Relaxed structures from a DFT study of the Si vacancy at the C core of the basal 30° Shockley partial in SiC (P63mc)

They can include metastable forms and reference structures, such as a clean host or a free molecule. Learned potentials proposed many of the starting structures, and made any amorphous part.

The defect in the dipole's cell (C448Si447), relaxed in r2SCAN:
895
Lattice="19.1785 -20.1684 -0.681 18.2296 20.1684 0.7312 0 0 12.3107" pbc="T T T"
Si 20.818 -2.2 0.129
C 15.364 -0.342 0.061
Si 11.821 0.235 0.053
C 17.269 -17.957 0.193
Si 20.832 -17.331 0.197
C 20.885 -15.441 0.249
C 20.898 -5.354 0.241
Si 19.106 -4.731 0.229
C 19.053 -2.836 0.155
C 24.433 -2.799 0.182
Si 15.487 -2.231 0.194
Si 26.209 -2.136 0.194
C 15.551 -15.435 0.286
Si 19.111 -14.809 0.261
C 19.139 -12.914 0.292
C 24.499 -12.924 0.312
Si 15.584 -12.291 0.327
Si 20.923 -12.289 0.291
C 15.593 -10.407 0.328
C 20.931 -10.398 0.302
Si 17.37 -9.776 0.304
Si 22.713 -9.761 0.322
C 17.365 -7.884 0.286
C 22.706 -7.86 0.315
Si 15.586 -7.27 0.303
Si 20.919 -7.244 0.283
C 15.569 -5.388 0.277
Si 13.788 -4.782 0.332
Si 24.474 -4.695 0.276
C 13.754 -2.903 0.311
C 13.805 -12.905 0.367
C 10.256 -10.393 0.434
C 26.287 -10.401 0.38
Si 12.037 -9.779 0.382
Si 28.07 -9.767 0.445
C 12.034 -7.899 0.366
Si 10.252 -7.296 0.433
Si 26.285 -7.21 0.389
C 10.246 -5.429 0.448
C 26.281 -5.298 0.356
Si 10.25 -2.366 0.412
C 28.066 -7.854 0.473
Si 8.475 -4.794 0.517
Si 29.896 -4.698 0.542
C 31.674 -5.35 0.595
C 8.479 -2.918 0.566
C 29.94 -2.801 0.602
C 3.22 -2.843 0.674
Si 4.999 -2.22 0.664
Si 31.754 -2.192 0.69
Si 8.634 0.243 0.657
C 5.069 -0.325 0.762
C 31.88 -0.297 0.837
Si 3.321 0.314 0.784
Si 35.421 0.321 0.839
Si 30.142 0.344 0.91
C 3.422 2.205 0.875
Si 7.043 2.792 0.939
C 8.838 2.116 0.99
C 30.201 2.242 1.025
Si 33.738 2.845 0.962
C 7.086 4.689 0.993
Si 5.299 5.341 0.963
Si 7.109 7.863 1.037
Si 28.479 2.971 1.142
Si 10.694 5.296 1.111
Si 32.016 5.373 1.071
C 10.687 7.211 1.116
C 12.49 4.673 1.235
C 28.489 4.827 1.164
Si 26.709 5.42 1.24
C 26.707 7.297 1.233
Si 12.47 7.85 1.192
Si 28.486 7.903 1.176
C 12.464 9.752 1.207
Si 24.926 10.399 1.233
C 24.93 12.28 1.233
Si 12.472 12.923 1.245
C 24.997 2.253 1.313
Si 12.514 2.772 1.323
C 17.863 4.723 1.344
C 23.181 4.753 1.318
Si 16.073 5.343 1.308
Si 21.403 5.372 1.336
C 16.05 7.241 1.27
C 21.383 7.265 1.305
Si 17.826 7.874 1.295
Si 23.153 7.897 1.283
C 17.817 9.764 1.288
C 23.149 9.777 1.268
Si 14.248 10.389 1.255
Si 19.596 10.399 1.292
C 14.253 12.29 1.279
C 19.604 12.292 1.303
Si 17.828 12.915 1.309
Si 23.16 12.909 1.277
C 17.854 14.805 1.342
C 23.176 14.792 1.311
Si 16.082 15.438 1.339
Si 21.411 15.432 1.344
Si 25.073 0.353 1.433
C 14.332 2.18 1.402
C 19.702 2.215 1.417
Si 17.912 2.833 1.411
Si 23.222 2.865 1.366
C 16.133 17.334 1.402
Si 17.923 17.964 1.421
C 23.343 -0.297 1.52
Si 19.801 0.319 1.522
C 18.002 19.859 1.499
C 18.05 -0.324 1.557
Si 14.437 0.288 1.585
C 19.929 -17.958 1.722
Si 18.165 -17.329 1.74
C 16.397 -2.851 1.733
C 21.731 -2.823 1.691
Si 18.15 -2.213 1.681
Si 23.501 -2.181 1.685
C 12.654 -0.364 1.702
C 18.213 -15.44 1.794
Si 16.445 -14.806 1.825
Si 21.789 -14.813 1.797
C 21.817 -12.915 1.828
Si 18.251 -12.291 1.836
Si 23.604 -12.291 1.849
C 18.26 -10.403 1.841
Si 20.038 -9.768 1.838
C 20.032 -7.872 1.824
Si 18.249 -7.255 1.818
C 18.228 -5.368 1.781
C 23.582 -5.334 1.817
Si 16.444 -4.744 1.796
Si 21.783 -4.718 1.773
C 27.207 -2.72 1.814
Si 12.831 -2.249 1.828
C 16.47 -12.914 1.857
Si 12.923 -12.278 1.917
C 12.928 -10.401 1.912
C 23.609 -10.394 1.867
Si 14.703 -9.776 1.871
Si 25.393 -9.758 1.91
C 14.697 -7.888 1.852
C 25.388 -7.846 1.917
Si 12.915 -7.278 1.895
Si 23.597 -7.229 1.859
C 12.897 -5.398 1.885
Si 27.191 -4.653 1.901
Si 9.363 -9.778 1.983
C 9.361 -7.904 1.977
Si 7.589 -7.28 2.035
Si 28.965 -7.223 2.03
C 28.976 -5.317 2.049
Si 11.119 -4.78 1.972
C 11.077 -2.864 2
C 7.596 -5.405 2.065
Si 5.838 -4.751 2.119
Si 7.658 -2.263 2.145
Si 29.052 -2.159 2.143
Si 32.582 -4.722 2.159
C 5.872 -2.857 2.18
C 32.633 -2.825 2.228
Si 2.348 -2.208 2.224
C 7.798 -0.369 2.236
Si 34.433 -2.201 2.268
C 2.418 -0.312 2.301
Si 0.665 0.319 2.321
Si 6.011 0.289 2.297
Si 27.635 0.55 2.346
C 34.521 -0.306 2.368
Si 32.762 0.329 2.403
C 6.118 2.178 2.447
Si 4.338 2.823 2.431
C 29.274 -0.293 2.454
C 32.844 2.219 2.496
C 4.39 4.716 2.487
Si 9.775 2.73 2.612
Si 31.091 2.861 2.567
C 9.787 4.648 2.617
C 31.124 4.749 2.616
Si 7.997 5.313 2.555
C 8.006 7.225 2.58
Si 9.791 7.852 2.645
C 27.619 2.369 2.704
Si 29.369 5.418 2.695
C 13.373 7.23 2.744
C 29.375 7.294 2.707
C 9.786 9.757 2.673
Si 11.569 10.394 2.738
Si 25.851 2.918 2.823
C 15.189 4.711 2.848
C 25.826 4.791 2.797
Si 13.393 5.327 2.774
Si 24.053 5.397 2.842
C 18.72 7.255 2.841
C 24.042 7.282 2.82
Si 15.153 7.865 2.797
Si 20.493 7.884 2.841
Si 25.816 7.902 2.779
C 15.143 9.758 2.8
C 20.486 9.771 2.829
C 25.814 9.776 2.764
Si 16.925 10.394 2.825
Si 22.262 10.403 2.812
C 11.569 12.301 2.768
C 16.932 12.291 2.842
C 22.269 12.291 2.818
Si 15.153 12.915 2.829
Si 20.496 12.915 2.843
C 11.6 2.133 2.87
C 22.356 2.23 2.924
Si 15.237 2.821 2.927
Si 20.576 2.847 2.942
C 20.526 4.736 2.885
Si 18.744 5.36 2.877
C 15.179 14.808 2.862
C 20.518 14.802 2.877
Si 18.75 15.436 2.892
C 26.053 -0.247 2.987
Si 22.446 0.335 3.038
C 17.036 2.205 2.96
C 18.796 17.33 2.95
C 15.404 -0.338 3.114
C 20.7 -0.312 3.081
Si 17.149 0.309 3.074
C 19.052 -2.835 3.234
Si 20.816 -2.199 3.208
C 17.269 -17.957 3.27
Si 20.833 -17.332 3.273
C 20.885 -15.441 3.327
Si 19.111 -14.809 3.338
C 20.897 -5.354 3.32
Si 19.106 -4.73 3.307
C 24.448 -2.786 3.258
Si 15.495 -2.226 3.259
Si 26.236 -2.117 3.278
Si 11.785 0.252 3.288
C 15.552 -15.435 3.364
C 13.806 -12.905 3.445
C 19.139 -12.914 3.369
C 24.497 -12.921 3.39
Si 15.584 -12.29 3.404
Si 20.924 -12.289 3.369
C 15.593 -10.406 3.404
C 20.931 -10.398 3.38
Si 17.369 -9.774 3.381
Si 22.713 -9.762 3.4
C 12.033 -7.898 3.445
C 17.363 -7.881 3.362
C 22.706 -7.861 3.393
Si 15.584 -7.265 3.38
Si 20.919 -7.244 3.361
C 15.566 -5.38 3.351
C 26.283 -5.298 3.432
Si 13.786 -4.763 3.398
Si 24.479 -4.689 3.353
C 13.748 -2.873 3.351
C 10.256 -10.392 3.513
C 26.287 -10.4 3.458
Si 12.036 -9.778 3.459
Si 28.07 -9.765 3.523
Si 10.253 -7.292 3.502
Si 26.285 -7.209 3.465
C 10.248 -5.423 3.517
C 28.067 -7.853 3.55
Si 8.477 -4.793 3.603
Si 29.894 -4.699 3.624
Si 10.231 -2.323 3.629
C 31.673 -5.35 3.673
C 8.475 -2.919 3.67
C 3.22 -2.843 3.747
C 29.936 -2.803 3.692
Si 4.998 -2.22 3.736
Si 31.749 -2.187 3.774
C 5.075 -0.325 3.81
Si 3.325 0.314 3.844
C 31.86 -0.293 3.933
Si 8.587 0.263 3.862
Si 35.423 0.321 3.918
Si 30.102 0.352 4.005
C 3.423 2.204 3.95
Si 7.03 2.807 4.021
Si 33.739 2.845 4.039
Si 5.296 5.346 4.041
C 8.807 2.142 4.08
C 30.204 2.24 4.109
C 7.078 4.699 4.071
Si 32.017 5.373 4.148
Si 7.109 7.864 4.114
C 10.214 -0.505 4.167
Si 28.473 2.927 4.228
C 28.485 4.802 4.245
Si 10.698 5.303 4.183
C 10.689 7.217 4.191
C 12.503 4.695 4.304
Si 26.711 5.415 4.319
C 16.052 7.247 4.348
C 26.708 7.294 4.311
Si 12.472 7.857 4.268
Si 28.486 7.905 4.254
C 12.464 9.756 4.284
C 23.149 9.777 4.346
Si 14.249 10.391 4.333
Si 24.926 10.399 4.311
C 24.929 12.281 4.312
Si 12.472 12.923 4.322
C 24.997 2.262 4.387
Si 12.538 2.803 4.388
Si 23.223 2.866 4.442
C 17.865 4.726 4.422
C 23.18 4.754 4.395
Si 16.078 5.351 4.386
Si 21.403 5.373 4.413
C 21.382 7.265 4.383
Si 17.828 7.876 4.373
Si 23.152 7.897 4.361
C 17.818 9.766 4.366
Si 19.597 10.399 4.37
C 14.254 12.292 4.357
C 19.604 12.293 4.381
Si 17.829 12.915 4.387
Si 23.159 12.909 4.354
C 17.854 14.805 4.421
C 23.175 14.793 4.386
Si 16.082 15.438 4.417
Si 21.411 15.432 4.421
Si 25.112 0.37 4.494
C 14.359 2.195 4.472
C 19.706 2.216 4.496
Si 17.919 2.837 4.489
C 16.134 17.333 4.48
Si 17.924 17.964 4.5
C 18.053 -0.321 4.636
C 23.362 -0.288 4.581
Si 14.543 0.3 4.643
Si 19.803 0.32 4.602
C 18.004 19.859 4.58
C 12.851 -0.364 4.731
C 19.932 -17.96 4.8
Si 18.166 -17.33 4.818
Si 21.785 -4.716 4.85
C 16.388 -2.844 4.811
C 21.735 -2.819 4.766
Si 18.148 -2.209 4.759
Si 23.506 -2.173 4.758
C 18.214 -15.44 4.872
Si 16.445 -14.806 4.903
Si 21.786 -14.809 4.875
C 16.47 -12.913 4.935
C 21.815 -12.912 4.906
Si 18.25 -12.29 4.914
Si 23.603 -12.291 4.927
C 18.259 -10.402 4.919
C 23.609 -10.394 4.945
Si 14.707 -9.778 4.949
Si 20.038 -9.768 4.916
C 14.706 -7.895 4.929
C 20.03 -7.872 4.902
Si 18.247 -7.253 4.895
Si 23.598 -7.229 4.935
C 18.224 -5.365 4.859
C 23.583 -5.333 4.891
Si 16.439 -4.738 4.874
C 27.198 -2.73 4.895
Si 12.877 -2.256 4.896
Si 12.924 -12.276 4.995
C 12.929 -10.398 4.99
Si 25.393 -9.757 4.987
C 25.388 -7.845 4.994
Si 12.931 -7.286 4.971
C 12.929 -5.417 4.959
Si 11.156 -4.834 5.04
Si 27.189 -4.657 4.979
Si 9.365 -9.771 5.062
C 9.365 -7.89 5.056
Si 7.589 -7.277 5.114
Si 28.965 -7.224 5.108
C 7.592 -5.403 5.144
C 28.973 -5.321 5.127
C 11.171 -3.003 5.054
Si 5.831 -4.754 5.197
Si 32.584 -4.723 5.236
Si 7.606 -2.248 5.223
Si 29.023 -2.147 5.222
C 5.847 -2.867 5.259
C 32.638 -2.828 5.303
Si 2.357 -2.208 5.303
Si 34.434 -2.201 5.345
C 7.615 -0.354 5.321
C 2.439 -0.312 5.381
C 34.527 -0.306 5.443
Si 0.675 0.318 5.4
Si 5.929 0.306 5.382
C 29.161 -0.262 5.515
Si 32.774 0.33 5.472
C 6.095 2.193 5.524
Si 4.329 2.834 5.51
C 32.848 2.22 5.574
Si 31.095 2.863 5.641
C 4.384 4.723 5.564
Si 7.998 5.317 5.63
Si 9.795 2.751 5.67
C 9.793 4.662 5.689
C 31.126 4.751 5.692
C 8.005 7.227 5.658
Si 9.791 7.854 5.722
C 27.59 2.373 5.778
Si 13.399 5.344 5.848
Si 29.371 5.42 5.765
C 13.376 7.241 5.821
C 29.377 7.296 5.781
C 9.786 9.759 5.751
C 25.816 9.779 5.842
Si 11.569 10.394 5.816
C 11.57 12.301 5.846
C 10.247 -0.5 5.909
C 11.638 2.172 5.908
Si 25.836 2.929 5.898
C 15.193 4.721 5.926
C 25.82 4.798 5.877
Si 24.049 5.401 5.92
C 18.72 7.256 5.92
C 24.041 7.285 5.898
Si 15.155 7.869 5.876
Si 20.493 7.885 5.92
Si 25.817 7.904 5.856
C 15.145 9.761 5.878
C 20.486 9.771 5.907
Si 16.926 10.395 5.903
Si 22.262 10.404 5.89
C 16.933 12.292 5.92
C 22.269 12.293 5.897
Si 15.154 12.915 5.906
Si 20.497 12.916 5.922
C 15.18 14.807 5.94
C 25.947 -0.284 6.043
C 17.044 2.21 6.039
C 22.359 2.23 6.002
Si 15.247 2.833 6.002
Si 20.578 2.847 6.022
C 20.527 4.736 5.964
Si 18.745 5.361 5.956
C 20.52 14.804 5.956
Si 18.752 15.437 5.97
C 18.8 17.332 6.029
Si 22.457 0.336 6.109
Si 27.589 0.554 6.14
C 15.432 -0.324 6.207
C 20.708 -0.31 6.158
Si 11.869 0.296 6.175
Si 17.168 0.316 6.164
C 17.269 -17.957 6.348
C 19.054 -2.833 6.311
C 24.432 -2.799 6.337
Si 15.499 -2.213 6.348
Si 20.819 -2.199 6.285
Si 26.208 -2.136 6.349
Si 20.834 -17.332 6.352
C 15.551 -15.435 6.442
C 20.885 -15.441 6.405
Si 19.112 -14.809 6.416
C 19.14 -12.914 6.447
Si 20.924 -12.289 6.447
C 17.362 -7.879 6.441
Si 20.919 -7.243 6.438
C 15.563 -5.374 6.432
C 20.898 -5.353 6.396
Si 19.107 -4.729 6.384
Si 24.473 -4.695 6.431
C 13.747 -2.851 6.449
C 13.805 -12.905 6.523
C 24.498 -12.923 6.467
Si 15.584 -12.289 6.483
C 15.592 -10.405 6.484
C 20.932 -10.397 6.458
C 26.286 -10.399 6.535
Si 12.036 -9.775 6.537
Si 17.369 -9.772 6.459
Si 22.713 -9.761 6.477
C 12.033 -7.892 6.521
C 22.706 -7.86 6.471
Si 15.582 -7.26 6.458
Si 26.285 -7.21 6.544
C 26.281 -5.298 6.511
Si 13.784 -4.749 6.481
Si 10.258 -2.297 6.524
C 10.257 -10.392 6.589
Si 28.07 -9.766 6.601
C 28.066 -7.854 6.629
Si 10.255 -7.28 6.588
C 10.254 -5.404 6.601
Si 8.484 -4.777 6.67
Si 29.896 -4.698 6.697
C 8.496 -2.897 6.714
C 31.673 -5.35 6.751
C 3.226 -2.842 6.832
C 29.94 -2.801 6.758
Si 5.006 -2.219 6.822
Si 31.754 -2.192 6.845
Si 8.677 0.257 6.763
C 5.084 -0.324 6.923
Si 3.33 0.314 6.943
C 31.88 -0.297 6.993
Si 35.421 0.321 6.995
C 3.425 2.204 7.031
Si 30.142 0.344 7.065
C 8.836 2.128 7.127
Si 7.042 2.795 7.086
Si 33.738 2.845 7.117
C 7.084 4.692 7.146
Si 5.298 5.343 7.117
C 30.201 2.242 7.181
Si 32.016 5.373 7.226
Si 7.108 7.866 7.191
Si 28.479 2.971 7.297
C 28.489 4.827 7.319
Si 10.696 5.308 7.261
C 10.688 7.22 7.269
Si 12.472 7.855 7.349
Si 28.487 7.904 7.331
Si 12.542 2.822 7.433
C 12.504 4.716 7.373
Si 26.709 5.42 7.396
C 16.051 7.247 7.428
C 26.707 7.297 7.389
Si 23.153 7.897 7.439
C 12.465 9.755 7.364
C 17.818 9.766 7.444
C 23.149 9.777 7.424
Si 14.249 10.391 7.411
Si 19.597 10.399 7.448
Si 24.926 10.4 7.389
C 14.254 12.291 7.435
C 24.93 12.283 7.39
Si 12.473 12.924 7.4
Si 23.16 12.911 7.434
C 14.356 2.212 7.544
C 24.997 2.253 7.469
Si 23.222 2.865 7.523
C 17.864 4.727 7.503
C 23.181 4.753 7.474
Si 16.076 5.351 7.468
Si 21.403 5.373 7.492
C 21.383 7.265 7.461
Si 17.827 7.876 7.452
C 19.604 12.293 7.459
Si 17.828 12.915 7.465
C 17.854 14.805 7.498
C 23.178 14.795 7.469
Si 16.082 15.438 7.495
Si 21.413 15.433 7.501
Si 25.073 0.353 7.589
C 19.706 2.216 7.576
Si 17.918 2.838 7.57
C 16.133 17.334 7.558
Si 17.923 17.964 7.577
C 12.807 -0.355 7.656
C 18.061 -0.32 7.722
C 23.342 -0.297 7.677
Si 14.507 0.328 7.712
Si 19.808 0.321 7.684
C 18.002 19.859 7.656
C 21.73 -2.822 7.847
Si 18.152 -2.209 7.839
Si 23.501 -2.181 7.841
C 19.93 -17.959 7.877
Si 18.165 -17.329 7.896
C 18.214 -15.44 7.949
C 18.227 -5.365 7.936
Si 21.783 -4.717 7.929
C 16.397 -2.846 7.888
Si 16.445 -14.806 7.98
Si 21.79 -14.814 7.953
C 16.47 -12.914 8.012
C 21.817 -12.915 7.983
Si 18.251 -12.29 7.991
Si 23.604 -12.291 8.004
C 18.26 -10.402 7.996
C 23.609 -10.394 8.022
Si 14.702 -9.772 8.026
Si 20.038 -9.768 7.993
C 14.694 -7.881 8.006
C 20.031 -7.872 7.979
Si 12.913 -7.265 8.046
Si 18.248 -7.253 7.973
Si 23.597 -7.229 8.014
C 12.894 -5.376 8.033
C 23.582 -5.333 7.972
Si 16.444 -4.74 7.951
C 27.207 -2.72 7.969
Si 12.831 -2.196 7.999
Si 12.923 -12.276 8.072
C 12.928 -10.399 8.066
Si 9.364 -9.774 8.137
Si 25.393 -9.757 8.066
C 9.363 -7.898 8.128
C 25.388 -7.846 8.073
Si 11.119 -4.741 8.125
Si 27.191 -4.653 8.057
C 11.074 -2.791 8.149
Si 7.592 -7.272 8.189
Si 28.966 -7.223 8.186
C 7.604 -5.394 8.218
C 28.976 -5.317 8.204
Si 5.845 -4.744 8.274
Si 32.582 -4.722 8.314
C 5.891 -2.848 8.337
Si 7.687 -2.25 8.301
Si 29.052 -2.159 8.298
C 32.633 -2.825 8.383
Si 2.351 -2.207 8.38
Si 34.432 -2.201 8.423
C 7.867 -0.357 8.388
C 2.421 -0.312 8.457
C 34.52 -0.306 8.523
Si 0.667 0.319 8.476
Si 6.043 0.291 8.452
Si 27.635 0.55 8.502
C 29.273 -0.293 8.61
Si 32.762 0.329 8.558
C 6.128 2.179 8.6
Si 4.343 2.822 8.586
C 4.392 4.715 8.642
C 32.844 2.219 8.652
Si 9.755 2.744 8.734
Si 31.091 2.861 8.722
Si 7.99 5.322 8.708
C 8.002 7.231 8.735
C 9.777 4.667 8.765
C 31.124 4.749 8.771
Si 9.79 7.852 8.801
C 9.786 9.757 8.83
C 11.585 2.342 8.94
C 27.619 2.369 8.86
Si 13.39 5.325 8.936
Si 29.369 5.418 8.85
C 13.372 7.229 8.905
C 29.376 7.295 8.862
Si 25.817 7.904 8.934
C 25.815 9.778 8.919
Si 11.569 10.393 8.895
C 11.569 12.301 8.924
Si 25.851 2.918 8.978
C 15.188 4.715 9.008
C 20.526 4.736 9.042
C 25.826 4.791 8.952
Si 18.744 5.361 9.036
Si 24.053 5.397 8.997
C 18.72 7.255 8.998
C 24.042 7.282 8.975
Si 15.152 7.865 8.957
Si 20.493 7.885 8.998
C 15.143 9.758 8.956
C 20.486 9.771 8.985
Si 16.925 10.394 8.981
Si 22.262 10.403 8.968
C 16.932 12.291 8.998
C 22.268 12.292 8.974
Si 15.153 12.915 8.984
Si 20.496 12.916 8.999
C 15.179 14.808 9.018
C 20.518 14.803 9.032
Si 18.751 15.436 9.047
C 26.054 -0.247 9.143
C 17.033 2.206 9.118
C 22.355 2.23 9.081
Si 15.233 2.827 9.085
Si 20.575 2.848 9.101
C 18.797 17.331 9.106
C 20.699 -0.311 9.242
Si 17.147 0.31 9.237
Si 22.445 0.336 9.197
C 15.4 -0.337 9.267
C 17.269 -17.957 9.425
Si 20.835 -17.332 9.428
C 19.051 -2.835 9.392
C 24.449 -2.786 9.414
Si 15.491 -2.226 9.414
Si 20.815 -2.199 9.365
Si 26.236 -2.117 9.433
C 15.552 -15.435 9.519
C 20.886 -15.442 9.482
Si 19.112 -14.809 9.493
C 19.14 -12.914 9.524
C 24.497 -12.921 9.545
Si 20.924 -12.289 9.524
C 20.931 -10.398 9.535
Si 17.369 -9.774 9.536
C 17.363 -7.881 9.517
C 22.706 -7.861 9.549
Si 15.584 -7.265 9.535
Si 20.918 -7.244 9.516
C 15.566 -5.38 9.505
C 20.897 -5.354 9.475
Si 13.786 -4.765 9.548
Si 19.106 -4.73 9.463
Si 24.48 -4.689 9.508
C 13.744 -2.875 9.505
C 13.806 -12.905 9.599
Si 15.584 -12.29 9.558
C 15.593 -10.406 9.557
C 26.286 -10.4 9.614
Si 12.037 -9.777 9.612
Si 22.713 -9.762 9.555
C 12.034 -7.895 9.596
Si 26.285 -7.21 9.621
C 26.283 -5.298 9.587
C 10.256 -10.39 9.666
Si 28.07 -9.766 9.679
C 28.067 -7.854 9.706
Si 10.254 -7.288 9.651
C 10.252 -5.417 9.665
C 31.673 -5.35 9.829
Si 8.486 -4.783 9.76
Si 29.894 -4.699 9.779
C 8.497 -2.904 9.832
C 29.936 -2.803 9.848
Si 10.273 -2.3 9.825
C 3.225 -2.842 9.901
Si 5.006 -2.218 9.889
Si 31.749 -2.187 9.93
C 5.087 -0.322 9.959
Si 3.33 0.314 9.996
Si 8.619 0.297 10.044
C 31.86 -0.293 10.089
Si 35.423 0.321 10.073
C 3.427 2.204 10.105
Si 30.102 0.352 10.16
C 8.82 2.159 10.231
Si 7.033 2.81 10.176
Si 33.738 2.845 10.194
C 7.079 4.701 10.227
Si 5.296 5.347 10.197
C 30.204 2.24 10.265
Si 10.694 5.292 10.339
Si 32.017 5.373 10.303
C 10.688 7.21 10.347
Si 7.108 7.865 10.27
Si 28.474 2.927 10.383
C 28.485 4.802 10.4
Si 12.47 7.85 10.427
Si 28.486 7.906 10.409
C 12.463 9.752 10.442
C 24.997 2.262 10.543
Si 12.515 2.727 10.532
C 12.491 4.661 10.457
Si 16.072 5.346 10.547
Si 26.711 5.415 10.474
C 16.05 7.243 10.507
C 21.383 7.265 10.538
C 26.708 7.294 10.466
Si 17.826 7.875 10.53
Si 23.153 7.897 10.516
C 17.817 9.764 10.522
C 23.15 9.777 10.501
Si 14.247 10.389 10.489
Si 19.596 10.399 10.525
Si 24.927 10.401 10.465
C 14.253 12.29 10.513
C 19.604 12.293 10.536
C 24.93 12.283 10.464
Si 12.472 12.923 10.478
Si 17.828 12.915 10.543
Si 23.16 12.911 10.508
C 23.177 14.796 10.54
C 10.113 -0.6 10.631
Si 25.112 0.37 10.65
C 14.335 2.168 10.618
Si 17.91 2.833 10.649
Si 23.223 2.866 10.598
C 17.861 4.723 10.581
C 23.181 4.754 10.551
Si 21.403 5.373 10.569
C 17.854 14.805 10.576
Si 16.082 15.438 10.573
Si 21.413 15.433 10.575
C 16.134 17.333 10.635
C 23.363 -0.288 10.738
C 19.7 2.214 10.654
Si 17.924 17.964 10.654
C 18.003 19.859 10.733
C 18.038 -0.323 10.8
Si 14.477 0.28 10.763
Si 19.794 0.319 10.762
C 21.735 -2.82 10.922
Si 18.143 -2.212 10.916
Si 23.506 -2.173 10.913
C 19.932 -17.96 10.954
Si 18.166 -17.33 10.973
C 18.214 -15.44 11.027
Si 21.786 -14.809 11.031
C 18.224 -5.366 11.014
C 23.583 -5.334 11.047
Si 16.438 -4.743 11.03
Si 21.785 -4.716 11.005
C 16.384 -2.847 10.967
C 27.198 -2.73 11.05
C 12.849 -0.496 11.046
Si 16.445 -14.806 11.058
C 16.469 -12.913 11.089
C 21.815 -12.912 11.061
Si 12.923 -12.277 11.149
Si 18.25 -12.291 11.068
Si 23.604 -12.291 11.083
C 12.929 -10.399 11.144
C 18.259 -10.403 11.074
C 23.609 -10.394 11.101
Si 14.708 -9.782 11.103
Si 20.038 -9.768 11.071
Si 25.393 -9.757 11.144
C 14.708 -7.9 11.084
C 20.03 -7.872 11.057
C 25.388 -7.845 11.15
Si 12.933 -7.295 11.124
Si 18.247 -7.255 11.05
Si 23.598 -7.229 11.09
C 12.933 -5.431 11.113
Si 27.189 -4.657 11.135
Si 12.873 -2.332 11.077
Si 9.365 -9.772 11.214
C 9.366 -7.893 11.206
Si 11.154 -4.863 11.202
C 11.17 -3.046 11.237
Si 7.589 -7.278 11.266
Si 28.965 -7.224 11.264
C 7.592 -5.405 11.295
C 28.974 -5.321 11.283
Si 5.832 -4.753 11.351
Si 32.584 -4.723 11.391
C 5.849 -2.866 11.414
Si 7.61 -2.246 11.379
Si 29.023 -2.147 11.377
C 32.638 -2.828 11.458
Si 2.356 -2.208 11.456
Si 34.434 -2.201 11.5
C 2.438 -0.312 11.531
C 7.609 -0.345 11.486
Si 5.922 0.31 11.537
C 34.527 -0.306 11.597
Si 0.675 0.318 11.552
Si 32.774 0.33 11.627
C 29.162 -0.262 11.67
C 6.099 2.195 11.68
C 32.848 2.22 11.729
Si 4.33 2.836 11.666
C 4.385 4.724 11.72
Si 9.794 2.738 11.835
Si 31.095 2.863 11.796
C 31.126 4.751 11.847
Si 7.999 5.313 11.787
C 8.006 7.224 11.813
C 27.59 2.373 11.933
C 9.792 4.651 11.85
Si 29.37 5.42 11.919
C 29.376 7.296 11.936
Si 9.791 7.849 11.878
C 9.786 9.756 11.907
C 25.821 4.798 12.031
Si 13.384 5.309 12.01
C 13.37 7.219 11.979
Si 15.15 7.86 12.032
Si 25.817 7.904 12.011
C 15.141 9.755 12.033
C 25.816 9.779 11.996
Si 11.569 10.392 11.972
Si 22.262 10.403 12.045
C 11.569 12.3 12.001
C 11.618 2.12 12.08
Si 25.836 2.929 12.053
C 15.182 4.7 12.082
C 20.527 4.735 12.118
Si 18.744 5.359 12.112
Si 24.05 5.401 12.075
C 18.721 7.254 12.075
C 24.041 7.285 12.053
Si 20.493 7.884 12.075
C 20.486 9.771 12.062
Si 16.924 10.392 12.058
C 16.932 12.29 12.075
C 22.27 12.293 12.05
Si 15.153 12.914 12.062
Si 20.497 12.916 12.076
C 15.18 14.806 12.095
C 20.52 14.803 12.109
Si 18.752 15.437 12.124
C 10.189 -0.567 12.19
C 25.948 -0.284 12.199
C 17.023 2.2 12.196
C 22.358 2.23 12.157
Si 15.219 2.806 12.161
Si 20.576 2.846 12.177
C 18.8 17.332 12.183
C 20.706 -0.312 12.313
Si 17.126 0.306 12.321
Si 22.456 0.335 12.263
Si 27.59 0.554 12.295
